Relaxed surfaces of CsTa14W2Si16N40 (Amm2)

Miller indices refer to the conventional cell with roughly a = 15.9 Å, b = 11.7 Å, c = 10.2 Å. A slab's termination, or an adsorbate's site, needn't be the most stable one. Unless it was free, the lattice is the bulk crystal's, which may come from another functional.

A (100) slab (2 Cs, 80 N, 32 Si, 28 Ta and 4 W atoms, net moment 4.7 μB), relaxed in r2SCAN:
146
Lattice="7.769 0 0 2.23 15.3772 0 0 0 32.2549" pbc="T T F"
Cs 7.748 0.003 8.48
N 1.657 0.318 11.193
N 6.667 1.274 11.206
N 3.889 2.237 11.197
N 1.115 3.195 11.211
N 6.109 4.159 11.198
N 3.333 5.122 11.2
N 8.327 6.085 11.2
N 5.552 7.042 11.21
N 2.778 8.009 11.199
N 7.773 8.973 11.215
N 5.001 9.932 11.203
N 2.232 10.897 11.21
N 7.225 11.857 11.201
N 4.447 12.821 11.204
N 9.449 13.788 11.194
N 6.675 14.735 11.211
Si 3.335 0.643 11.725
Si 5.548 2.572 11.716
Si 2.784 3.527 11.708
Si 7.772 4.491 11.711
Si 4.996 5.443 11.699
Si 2.222 6.409 11.7
Si 7.218 7.366 11.706
Si 4.442 8.327 11.703
Si 1.672 9.287 11.708
Si 6.664 10.251 11.707
Si 3.897 11.208 11.709
Si 8.887 12.167 11.718
Si 6.115 13.127 11.718
Si 0.563 1.612 11.757
Si 3.347 14.089 11.753
Si 8.328 15.053 11.759
N 3.321 0.635 13.438
N 5.541 2.57 13.438
N 2.799 3.521 13.435
N 7.777 4.485 13.432
N 4.991 5.42 13.431
N 2.22 6.409 13.428
N 7.219 7.36 13.432
N 4.437 8.328 13.428
N 1.679 9.293 13.433
N 6.653 10.272 13.435
N 3.914 11.224 13.437
N 8.893 12.189 13.435
N 6.106 13.119 13.442
N 0.561 1.596 13.457
N 3.334 14.104 13.455
N 8.336 15.052 13.458
Ta 7.76 0.01 14.721
Ta 4.986 0.975 14.702
Ta 2.235 1.935 14.702
Ta 7.202 2.893 14.699
W 4.443 3.84 14.71
Ta 1.69 4.793 14.686
Ta 6.644 5.753 14.684
Ta 3.896 6.703 14.681
Ta 8.872 7.702 14.682
Ta 6.101 8.665 14.683
Ta 3.351 9.63 14.685
Ta 8.319 10.585 14.687
W 5.558 11.534 14.713
Ta 2.803 12.486 14.701
Ta 7.762 13.444 14.703
Ta 5.011 14.396 14.705
N 3.334 0.637 16.137
N 0.555 1.617 16.138
N 5.544 2.571 16.132
N 2.79 3.524 16.127
N 7.776 4.481 16.124
N 4.996 5.433 16.12
N 2.227 6.404 16.114
N 7.204 7.371 16.115
N 4.449 8.325 16.118
N 1.67 9.306 16.117
N 6.659 10.26 16.123
N 3.905 11.213 16.128
N 8.891 12.169 16.131
N 6.111 13.122 16.135
N 3.342 14.093 16.141
N 8.319 15.06 16.14
W 4.443 3.845 17.542
Ta 3.896 6.708 17.55
Ta 8.875 7.699 17.534
W 5.558 11.529 17.545
Ta 7.757 0.013 17.573
Ta 4.986 0.976 17.572
Ta 2.236 1.941 17.57
Ta 7.204 2.897 17.568
Ta 1.688 4.798 17.554
Ta 6.647 5.755 17.552
Ta 6.1 8.664 17.553
Ta 3.35 9.624 17.553
Ta 8.317 10.581 17.556
Ta 2.805 12.482 17.569
Ta 7.759 13.442 17.571
Ta 5.011 14.392 17.573
N 3.322 0.639 18.827
N 0.564 1.605 18.822
N 5.538 2.583 18.82
N 2.799 3.535 18.817
N 7.778 4.501 18.82
N 4.991 5.431 18.813
N 2.219 6.416 18.8
N 7.221 7.364 18.796
N 4.436 8.324 18.817
N 1.676 9.284 18.798
N 6.656 10.258 18.817
N 3.914 11.21 18.819
N 8.892 12.174 18.823
N 6.106 13.109 18.824
N 3.335 14.098 18.827
N 8.334 15.049 18.823
Si 0.557 1.599 20.547
Si 5.549 2.562 20.548
Si 2.782 3.519 20.546
Si 7.772 4.479 20.536
Si 5 5.438 20.537
Si 2.232 6.4 20.502
Si 7.213 7.365 20.496
Si 4.45 8.332 20.53
Si 1.678 9.301 20.498
Si 6.662 10.26 20.539
Si 3.899 11.216 20.547
Si 8.887 12.179 20.544
Si 8.333 15.054 20.548
Si 3.327 0.638 20.551
Si 6.111 13.132 20.556
Si 3.337 14.097 20.555
N 6.658 1.284 21.04
N 1.117 3.208 21.045
N 5.56 7.046 21.044
N 7.782 8.962 21.049
N 2.23 10.884 21.044
N 6.667 14.731 21.044
N 1.663 0.32 21.055
N 3.886 2.244 21.052
N 6.11 4.168 21.053
N 3.332 5.133 21.051
N 8.334 6.099 21.061
N 2.772 8.006 21.062
N 5.004 9.926 21.058
N 7.224 11.847 21.057
N 4.448 12.811 21.055
N 9.442 13.773 21.055
Cs 8.863 7.691 23.774

A (011) slab (2 Cs, 80 N, 32 Si, 28 Ta and 4 W atoms, net moment 3 μB), relaxed in r2SCAN with the first 59 atoms held:
146
Lattice="7.769 0 0 0 15.8749 0 0 0 31.4235" pbc="T T F"
N 0.543 4.934 12.666
N 0.543 10.94 12.666
Ta 6.642 1.424 12.97
Cs 6.654 7.937 12.984
Ta 6.642 14.451 12.97
N 4.972 0 13.301
N 4.991 2.681 13.313
Si 4.985 4.392 13.309
Si 4.985 11.483 13.309
N 4.991 13.194 13.313
N 3.327 4.915 13.629
N 3.327 10.96 13.629
Ta 1.667 1.434 13.968
Ta 1.667 14.441 13.968
N 7.766 0 14.27
N 7.758 2.684 14.259
Si 7.766 4.397 14.27
Si 7.766 11.478 14.27
N 7.758 13.191 14.259
N 6.101 4.934 14.58
N 6.101 10.94 14.58
Ta 4.413 1.433 14.918
Ta 4.413 14.442 14.918
N 2.765 0 15.24
N 2.76 2.691 15.247
Si 2.768 4.42 15.233
Si 2.768 11.455 15.233
N 2.76 13.184 15.247
N 1.101 4.923 15.545
N 1.101 10.952 15.545
Ta 7.228 1.434 15.879
Ta 7.228 14.441 15.879
N 5.545 0 16.194
N 5.548 2.694 16.178
Si 5.542 4.414 16.189
Si 5.542 11.461 16.189
N 5.548 13.181 16.178
N 3.88 4.925 16.51
N 3.88 10.95 16.51
W 2.214 1.417 16.83
W 2.214 14.458 16.83
N 0.56 0 17.148
N 0.569 2.691 17.144
N 0.569 13.184 17.144
Si 0.553 4.42 17.15
Si 0.553 11.455 17.15
N 6.654 4.915 17.473
N 6.654 10.96 17.473
Ta 4.972 1.434 17.778
Ta 4.972 14.44 17.778
N 3.314 0 18.102
N 3.31 2.692 18.098
Si 3.317 4.418 18.106
Si 3.317 11.457 18.106
N 3.31 13.183 18.098
N 1.657 4.925 18.433
N 1.657 10.95 18.433
Ta 0.006 1.433 18.733
Ta 0.006 14.442 18.733
Ta 0.497 1.452 8.207
Ta 0.497 14.423 8.207
N 6.803 2.745 8.264
N 6.803 13.13 8.264
N 6.871 0 8.538
Si 6.523 4.298 8.82
Si 6.523 11.577 8.82
N 5.077 5.02 8.95
N 5.077 10.855 8.95
N 1.766 2.721 9.225
N 1.766 13.154 9.225
W 3.288 1.359 9.266
W 3.288 14.516 9.266
N 1.674 0 9.412
Si 1.689 4.46 9.48
Si 1.689 11.415 9.48
N 0.023 4.886 9.853
N 0.023 10.989 9.853
Ta 6.133 1.439 9.998
Ta 6.133 14.435 9.998
N 4.447 2.677 10.301
N 4.447 13.197 10.301
N 4.527 0 10.385
Si 4.44 4.465 10.384
Si 4.44 11.41 10.384
N 2.782 4.905 10.78
N 2.782 10.97 10.78
Ta 1.116 1.441 11.032
Ta 1.116 14.434 11.032
N 7.205 2.666 11.347
N 7.205 13.209 11.347
N 7.218 0 11.356
Si 7.199 4.392 11.434
Si 7.199 11.483 11.434
N 5.543 4.899 11.745
N 5.543 10.976 11.745
Ta 3.896 1.434 12.002
Ta 3.896 14.441 12.002
N 2.207 0 12.34
N 2.21 2.685 12.324
N 2.21 13.189 12.324
Si 2.22 4.411 12.36
Si 2.22 11.464 12.36
N 6.107 0 19.054
N 6.063 2.655 19.084
Si 6.082 4.418 19.072
Si 6.082 11.457 19.072
N 6.063 13.22 19.084
N 4.415 4.865 19.356
N 4.415 11.01 19.356
Ta 2.758 1.435 19.737
Ta 2.758 14.44 19.737
N 1.118 0 20.008
Si 1.072 4.433 19.992
Si 1.072 11.442 19.992
N 1.105 2.66 20.068
N 1.105 13.215 20.068
N 7.204 4.893 20.284
N 7.204 10.981 20.284
Ta 5.63 1.463 20.752
Ta 5.63 14.411 20.752
Si 3.93 4.467 21.03
Si 3.93 11.408 21.03
N 3.929 0 21.099
N 3.903 2.66 21.103
N 3.903 13.215 21.103
N 2.225 4.904 21.235
N 2.225 10.971 21.235
N 6.783 0 21.745
Ta 0.501 1.474 21.724
Ta 0.501 14.401 21.724
N 6.681 2.704 21.926
N 6.681 13.171 21.926
Si 6.577 4.49 21.981
Si 6.577 11.385 21.981
N 5.008 5.035 22.133
N 5.008 10.84 22.133
Ta 3.1 1.538 22.594
Si 1.368 4.396 22.637
Si 1.368 11.479 22.637
Ta 3.1 14.337 22.594
N 1.802 0 22.813
Cs 6.146 7.937 22.878
N 1.756 2.803 23.043
N 7.75 5.111 23.038
N 7.75 10.764 23.038
N 1.756 13.072 23.043

A (120) slab (2 Cs, 80 N, 32 Si, 28 Ta and 4 W atoms, net moment 3.6 μB), relaxed in r2SCAN with the first 65 atoms held:
146
Lattice="10.1681 0 0 -5.0841 16.927 0 0 0 29.4486" pbc="T T F"
N 0.85 8.74 12.32
N 5.929 8.729 12.324
Si -0.843 9.212 12.5
Si 4.237 9.242 12.501
Cs 5.084 5.405 12.653
N -3.383 13.869 12.652
N 1.701 13.868 12.655
Si 4.237 1.568 12.805
Si 9.325 1.598 12.806
N 0.85 2.07 12.986
N 5.929 2.082 12.982
N -0.837 10.829 13.115
N 4.244 10.846 13.097
Ta 5.08 15.221 13.129
Ta -0.004 15.205 13.172
Ta -2.52 12.011 13.541
Ta 2.524 12.013 13.536
N -3.393 16.392 13.598
N 1.691 16.399 13.578
N -1.698 8.232 13.699
N 3.395 8.235 13.7
Si 1.689 8.706 13.875
Si 6.784 8.726 13.882
N -0.839 13.355 14.041
N 4.223 13.363 14.021
Si 1.695 1.081 14.184
Si 6.779 1.081 14.186
N 3.394 1.551 14.359
N 8.478 1.551 14.359
N 1.678 10.325 14.474
N 6.77 10.332 14.477
Ta -2.52 14.701 14.536
Ta 2.524 14.703 14.531
W 0.002 11.521 14.916
Ta 5.065 11.514 14.914
N -0.837 15.876 14.983
N 4.244 15.875 14.958
N 0.85 7.72 15.077
N 5.929 7.714 15.067
Si -0.843 8.196 15.248
Si 4.237 8.219 15.266
N -3.385 12.849 15.408
N 1.684 12.849 15.408
Si 9.321 0.553 15.55
Si 4.241 0.576 15.568
N 0.845 1.058 15.749
N 5.934 1.052 15.739
N -0.837 9.823 15.833
N 4.244 9.824 15.858
W 0.002 14.178 15.9
Ta 5.065 14.185 15.902
Ta -2.52 10.998 16.28
Ta 2.524 10.996 16.285
N -3.398 15.367 16.339
N 1.678 15.374 16.342
N -1.69 7.221 16.457
N 3.394 7.221 16.457
Si 1.695 7.691 16.63
Si 6.779 7.69 16.632
N -0.839 12.343 16.775
N 4.223 12.336 16.795
Si 1.7 0.046 16.934
Si 6.773 0.065 16.941
N 3.386 0.54 17.116
N 8.479 0.537 17.116
N 3.352 10.117 8.286
N -1.762 10.205 8.286
Si 1.89 10.711 8.653
Si -3.214 10.819 8.683
N 1.569 12.354 8.754
N -3.516 12.474 8.828
Ta 0.155 13.485 9.399
W 5.18 13.589 9.536
N 0.82 9.76 9.625
N 5.919 9.788 9.63
Si -0.877 10.22 9.694
Si 4.223 10.215 9.7
N 1.53 14.838 9.998
N -3.531 14.83 10.066
N -0.886 11.923 10.252
N 4.199 11.915 10.253
Ta 0.153 16.22 10.425
W 5.201 16.114 10.478
N 1.595 0.513 10.651
N 6.661 0.594 10.651
Ta 2.502 13.043 10.716
Ta -2.575 13.03 10.762
N -1.687 9.281 10.993
N 3.4 9.268 10.99
Si 1.704 9.708 11.148
Si 6.789 9.715 11.15
N -0.923 14.395 11.246
N 4.162 14.379 11.278
Si 1.912 1.857 11.605
Si 7.014 1.889 11.632
N -3.392 11.363 11.707
N 1.686 11.36 11.699
Ta 2.512 15.741 11.716
N 3.373 2.581 11.761
N 8.458 2.615 11.783
Ta -2.568 15.734 11.774
Ta -0.012 12.531 12.141
Ta 5.055 12.533 12.133
N -0.866 16.888 12.115
N 4.216 16.907 12.114
Cs 0.016 4.325 15.618
N 1.668 9.299 17.335
N 6.773 9.31 17.322
Ta -2.565 13.68 17.299
Ta 2.504 13.678 17.304
N 0.817 6.658 17.639
N 5.94 6.689 17.681
Ta -0.034 10.485 17.674
Ta 5.05 10.476 17.69
N 4.215 14.845 17.734
N -0.849 14.853 17.709
Si -0.618 7.407 17.812
Si 4.474 7.368 17.811
N -3.448 11.811 18.221
N 1.62 11.811 18.219
Si -0.834 16.513 18.281
Si 4.25 16.502 18.283
N 0.858 0.002 18.448
N 5.938 0.011 18.453
Ta -0.043 13.193 18.676
Ta 5.033 13.186 18.694
N -0.917 8.735 18.767
N 4.139 8.698 18.769
Ta -2.397 10.002 19.001
Ta 2.701 9.982 19.007
N -3.424 14.291 19.212
N 1.653 14.3 19.208
N -0.968 11.392 19.385
N 4.096 11.386 19.402
Si -3.407 16.008 19.741
Si 1.679 16.016 19.746
N -1.706 16.438 19.802
N 3.376 16.455 19.811
Ta -2.385 12.713 20.018
Ta 2.697 12.721 20.028
N -0.934 13.84 20.638
N 4.125 13.857 20.663
Si -0.639 15.488 20.773
Si 4.439 15.502 20.785
N -4.266 16.087 21.166
N 0.813 16.088 21.168

A (011) slab (2 Cs, 80 N, 32 Si, 28 Ta and 4 W atoms, net moment 3.7 μB), relaxed in r2SCAN with the first 64 atoms held:
146
Lattice="7.769 0 0 0 15.8749 0 0 0 31.7716" pbc="T T F"
N 0 4.915 12.693
N 0 10.96 12.693
Ta 6.087 1.434 12.998
Ta 6.087 14.44 12.998
N 4.429 0 13.322
N 4.425 2.692 13.318
Si 4.432 4.418 13.326
Si 4.432 11.457 13.326
N 4.425 13.183 13.318
N 2.772 4.925 13.653
N 2.772 10.95 13.653
Ta 1.121 1.433 13.953
Ta 1.121 14.442 13.953
N 7.208 0 14.274
N 7.217 2.681 14.295
Si 7.214 4.392 14.288
Si 7.214 11.483 14.288
N 7.217 13.194 14.295
N 5.549 4.921 14.616
N 5.549 10.954 14.616
Ta 3.871 1.434 14.917
Ta 3.871 14.44 14.917
N 2.221 0 15.256
N 2.204 2.694 15.256
Si 2.216 4.414 15.252
Si 2.216 11.461 15.252
N 2.204 13.181 15.256
N 0.543 4.934 15.575
N 0.543 10.94 15.575
Ta 6.642 1.424 15.879
Cs 6.654 7.937 15.893
Ta 6.642 14.451 15.879
N 4.972 0 16.209
N 4.991 2.681 16.221
Si 4.985 4.392 16.217
Si 4.985 11.483 16.217
N 4.991 13.194 16.221
N 3.327 4.915 16.537
N 3.327 10.96 16.537
Ta 1.667 1.434 16.876
Ta 1.667 14.441 16.876
N 7.766 0 17.178
N 7.758 2.684 17.168
Si 7.766 4.397 17.178
Si 7.766 11.478 17.178
N 7.758 13.191 17.168
N 6.101 4.934 17.489
N 6.101 10.94 17.489
Ta 4.413 1.433 17.827
Ta 4.413 14.442 17.827
N 2.765 0 18.149
Si 2.768 4.42 18.142
Si 2.768 11.455 18.142
N 2.76 2.691 18.156
N 2.76 13.184 18.156
N 1.101 4.923 18.454
N 1.101 10.952 18.454
Ta 7.228 1.434 18.787
Ta 7.228 14.441 18.787
N 5.545 0 19.103
N 5.548 2.694 19.086
Si 5.542 4.414 19.098
Si 5.542 11.461 19.098
N 5.548 13.181 19.086
Ta 7.706 1.411 8.244
Ta 7.706 14.464 8.244
N 6.198 2.681 8.326
N 6.198 13.194 8.326
N 6.29 0 8.61
Si 5.952 4.254 8.853
Si 5.952 11.621 8.853
N 4.493 4.952 8.957
N 4.493 10.923 8.957
Ta 2.775 1.412 9.218
N 1.215 2.728 9.235
N 1.215 13.147 9.235
Ta 2.775 14.463 9.218
N 1.182 0 9.45
Si 1.129 4.474 9.496
Si 1.129 11.401 9.496
N 7.226 4.874 9.857
N 7.226 11.001 9.857
Ta 5.598 1.433 10.076
Ta 5.598 14.442 10.076
N 3.959 0 10.401
N 3.897 2.671 10.403
Si 3.886 4.465 10.428
Si 3.886 11.41 10.428
N 3.897 13.204 10.403
N 2.222 4.897 10.803
N 2.222 10.978 10.803
Ta 0.584 1.44 11.057
Ta 0.584 14.435 11.057
N 6.682 0 11.396
N 6.669 2.682 11.383
N 6.669 13.193 11.383
Si 6.645 4.42 11.457
Si 6.645 11.455 11.457
N 4.989 4.9 11.766
N 4.989 10.975 11.766
W 3.35 1.414 12.027
W 3.35 14.461 12.027
N 1.689 2.679 12.343
N 1.689 13.196 12.343
N 1.677 0 12.353
Si 1.67 4.42 12.383
Si 1.67 11.455 12.383
N 3.873 4.88 19.382
N 3.873 10.995 19.382
W 2.235 1.4 19.769
W 2.235 14.475 19.769
N 0.579 0 20.045
Si 0.529 4.424 20.021
Si 0.529 11.451 20.021
N 0.578 2.649 20.093
N 0.578 13.226 20.093
N 6.665 4.894 20.308
N 6.665 10.981 20.308
Ta 5.065 1.462 20.75
Ta 5.065 14.413 20.75
N 3.363 0 21.072
N 3.333 2.648 21.102
Si 3.383 4.458 21.051
Si 3.383 11.417 21.051
N 3.333 13.227 21.102
N 1.68 4.893 21.262
N 1.68 10.982 21.262
N 6.224 0 21.743
Ta 7.732 1.462 21.731
Ta 7.732 14.413 21.731
N 6.126 2.686 21.941
N 6.126 13.189 21.941
Si 6.033 4.464 22.01
Si 6.033 11.411 22.01
N 4.463 5.01 22.16
N 4.463 10.864 22.16
Ta 2.582 1.497 22.607
Ta 2.582 14.377 22.607
Si 0.829 4.356 22.663
Si 0.829 11.518 22.663
N 1.217 0 22.782
Cs 5.626 7.937 22.943
N 1.219 2.763 23.063
N 7.213 5.081 23.062
N 7.213 10.794 23.062
N 1.219 13.112 23.063

A (122) slab (3 Cs, 120 N, 48 Si, 42 Ta and 6 W atoms, net moment 4.1 μB), relaxed in r2SCAN with the first 122 atoms held:
219
Lattice="7.769 0 0 1.115 32.6675 0 0 0 31.0325" pbc="T T F"
N 2.212 1.006 12.564
Cs 5.539 4.095 12.649
N 3.31 15.032 12.648
N 6.654 17.34 12.564
N 7.758 31.357 12.652
Si 1.101 7.671 12.856
N 6.093 12.191 12.944
Si 5.542 24.004 12.857
N 7.197 7.089 13.047
Ta 7.775 13.66 12.969
N 3.88 23.432 13.048
N 2.765 28.517 12.974
Ta 4.413 29.986 12.998
Si 6.651 0.352 13.065
Si 3.317 16.707 13.062
Ta 2.756 10.645 13.231
N 1.089 9.341 13.265
N 5.548 25.678 13.251
Ta 7.228 26.974 13.257
N 4.986 0.801 13.494
N 1.657 17.124 13.5
N 6.102 14.792 13.595
N 2.76 31.131 13.614
Si 3.87 7.465 13.799
Si 8.322 23.772 13.79
N 1.106 11.96 13.899
Ta 2.756 13.434 13.906
N 5.545 28.293 13.901
Ta 7.228 29.761 13.932
Si 1.653 0.148 14.007
N 2.212 6.882 13.987
Si 6.099 16.456 13.991
N 6.654 23.215 13.987
N 3.876 9.127 14.206
Ta 5.527 10.429 14.168
N 8.338 25.454 14.191
W 2.214 26.766 14.186
N 7.755 0.563 14.429
N 4.434 16.893 14.435
N 1.089 14.578 14.533
N 5.548 30.915 14.519
Si 6.651 7.234 14.732
Si 3.317 23.549 14.719
N 3.857 11.735 14.825
Ta 5.527 13.197 14.839
N 8.329 28.068 14.828
N 4.986 6.638 14.907
Si 1.101 16.25 14.933
N 1.657 22.979 14.918
W 2.214 29.52 14.853
Si 5.542 32.584 14.935
N 6.643 8.901 15.125
Ta 0.552 10.185 15.136
N 3.31 25.229 15.117
Ta 4.972 26.526 15.103
N 2.765 0.338 15.367
N 7.197 16.681 15.37
N 3.876 14.338 15.468
N 8.338 30.685 15.457
Si 1.653 6.985 15.663
Si 6.099 23.348 15.66
N 7.755 6.422 15.847
N 6.651 11.507 15.767
Ta 0.552 12.972 15.811
N 3.314 27.844 15.755
Ta 4.972 29.314 15.778
Si 3.87 16.002 15.866
N 4.434 22.757 15.855
Si 8.322 32.364 15.87
Ta 7.775 26.302 16.031
N 1.645 8.662 16.084
Ta 3.298 9.961 16.06
N 6.102 25.009 16.069
N 5.539 0.101 16.3
N 2.212 16.435 16.3
N 6.643 14.118 16.389
Cs 5.539 19.524 16.386
N 3.31 30.461 16.384
Si 4.427 6.766 16.593
Si 1.101 23.1 16.592
N 1.65 11.279 16.71
Ta 3.298 12.748 16.735
N 6.093 27.62 16.681
Ta 7.775 29.089 16.705
N 2.765 6.193 16.785
Si 6.651 15.781 16.802
N 7.197 22.518 16.783
Si 3.317 32.136 16.799
N 4.433 8.44 16.987
Ta 6.113 9.735 16.993
N 1.089 24.77 17.001
Ta 2.756 26.074 16.967
N 4.986 16.23 17.23
N 1.657 32.553 17.236
N 6.102 30.221 17.331
N 1.645 13.893 17.35
Si 7.207 6.533 17.526
Si 3.87 22.894 17.535
N 4.43 11.054 17.637
N 1.106 27.389 17.635
Ta 2.756 28.863 17.643
N 5.539 5.977 17.723
Ta 6.113 12.522 17.668
Si 1.653 15.577 17.743
N 2.212 22.311 17.723
Si 6.099 31.885 17.727
N 7.223 8.215 17.927
W 1.099 9.528 17.922
N 3.876 24.556 17.942
Ta 5.527 25.858 17.905
N 7.755 15.992 18.165
N 4.434 32.322 18.171
N 4.433 13.676 18.255
N 1.089 30.007 18.269
Si 2.202 6.311 18.456
Si 6.651 22.663 18.468
N 7.214 10.83 18.564
W 1.099 12.281 18.589
N 4.986 22.067 18.643
N 3.857 27.164 18.561
Ta 5.527 28.626 18.575
N 0.542 5.741 18.654
N 2.839 10.536 8.427
N 1.177 8.141 8.481
Si 2.621 8.877 8.552
Ta 4.34 11.797 8.633
Si 5.572 8.538 9.113
N 5.649 10.293 9.267
N 2.89 13.07 9.314
Ta 4.333 14.519 9.292
N 3.902 8.046 9.385
Ta 7.25 11.558 9.548
N 2.825 15.721 9.675
Si 0.566 8.305 10.023
N 5.606 12.885 10.099
Ta 7.25 14.318 10.226
N 6.663 7.807 10.29
N 3.356 24.071 10.325
N 5.059 26.42 10.276
N 0.6 10.051 10.402
W 2.25 11.355 10.405
Si 4.818 24.767 10.388
N 5.647 15.57 10.534
Si 2.604 17.156 10.519
Ta 6.557 27.668 10.511
N 1.152 17.82 10.785
Si 3.315 8.111 11.045
Si 7.784 24.41 10.965
N 0.614 12.651 11.057
W 2.246 14.102 11.077
N 1.662 7.558 11.224
Si 5.575 17.215 11.179
N 6.108 23.933 11.201
N 7.844 26.164 11.159
N 5.154 28.944 11.218
Ta 6.576 30.39 11.201
Ta 5.004 11.11 11.33
N 3.324 9.823 11.366
Ta 1.636 27.428 11.461
N 3.896 17.515 11.623
N 5.062 31.592 11.557
N 0.592 15.259 11.674
Si 6.108 7.926 11.942
Si 2.767 24.177 11.882
N 3.336 12.42 12.021
Ta 5.001 13.903 12.014
N 7.808 28.741 12.043
N 4.446 7.329 12.135
Si 8.327 17.002 12.113
N 1.096 23.688 12.135
Ta 1.625 30.179 12.125
N 6.095 9.601 12.305
Ta 7.785 10.879 12.278
N 2.766 25.93 12.302
Ta 4.458 27.208 12.278
Si 3.688 0.344 12.387
Si 4.42 15.376 18.69
Si 1.166 31.743 18.738
Ta 8.139 25.58 18.796
N 2.183 8.031 18.919
Ta 3.938 9.258 18.888
N 6.878 24.223 19.043
N 7.225 32.116 19.049
N 2.751 15.739 19.057
N 3.89 29.765 19.096
N 7.22 13.402 19.22
N 6.826 26.996 19.328
Si 4.873 6.035 19.431
N 3.28 5.535 19.453
N 2.23 10.591 19.535
Ta 8.115 28.563 19.506
Ta 3.944 12.101 19.584
Si 7.172 15.155 19.579
Si 3.792 31.462 19.674
N 4.994 7.792 19.759
Ta 6.6 9.022 19.836
N 5.544 15.536 19.971
N 2.217 31.924 19.974
Cs 3.989 2.498 20.087
Si 7.429 5.968 20.118
N 5.099 10.441 20.205
N 2.202 13.165 20.173
N 6.732 29.618 20.207
Si 6.36 31.262 20.274
N 6.032 5.2 20.362
Ta 6.61 11.864 20.542
Si 2.258 14.944 20.58
Ta 1.444 8.77 20.666
N 7.847 7.445 20.826
N 4.975 31.835 20.844
N 0.56 15.305 20.881
N 5.007 13.01 21.01
N 7.888 10.193 21.218
Ta 1.465 11.717 21.38
Si 4.914 14.749 21.545
N 3.322 15.144 21.797
N 7.873 12.82 22.109
Si 7.488 14.475 22.134
N 6.098 15.025 22.703
